Relaxed crystal structures

AlSbO3 (P-31m), relaxed in r2SCAN+D4:
{"group": "P-31m", "cell": {"a": 4.864, "c": 8.631}, "sites": [["Al", "2c", "1/3", "2/3", 0], ["Sb", "2e", 0, 0, 0.2324], ["O", "6k", 0.3525, 0, 0.1204]]}

AlSiS3 (P-31m), relaxed in r2SCAN+D4:
{"group": "P-31m", "cell": {"a": 5.935, "c": 6.44}, "sites": [["Al", "2c", "1/3", "2/3", 0], ["Si", "2e", 0, 0, 0.1709], ["S", "6k", 0.3524, 0, 0.2384]]}

AlSiSe3 (P-31m), relaxed in r2SCAN+D4:
{"group": "P-31m", "cell": {"a": 6.274, "c": 6.723}, "sites": [["Al", "2c", "1/3", "2/3", 0], ["Si", "2e", 0, 0, 0.166], ["Se", "6k", 0.3541, 0, 0.2429]]}

AlBS3 (P-31m), relaxed in r2SCAN+D4:
{"group": "P-31m", "cell": {"a": 5.678, "c": 6.315}, "sites": [["Al", "2c", "1/3", "2/3", 0], ["B", "2e", 0, 0, 0.2096], ["S", "6k", 0.3222, 0, 0.2305]]}

AlGeS3 (P-31m), relaxed in r2SCAN+D4:
{"group": "P-31m", "cell": {"a": 6.032, "c": 6.46}, "sites": [["Al", "2c", "1/3", "2/3", 0], ["Ge", "2e", 0, 0, 0.1776], ["S", "6k", 0.3636, 0, 0.2373]]}

AlSiS3 (P-31m), relaxed in r2SCAN+rVV10:
{"group": "P-31m", "cell": {"a": 5.94, "c": 6.411}, "sites": [["Al", "2c", "1/3", "2/3", 0], ["Si", "2e", 0, 0, 0.1718], ["S", "6k", 0.3525, 0, 0.2398]]}

AlAsO3 (P-31m), relaxed in r2SCAN+D4:
{"group": "P-31m", "cell": {"a": 4.745, "c": 7.931}, "sites": [["Al", "2c", "1/3", "2/3", 0], ["As", "2e", 0, 0, 0.236], ["O", "6k", 0.3374, 0, 0.131]]}
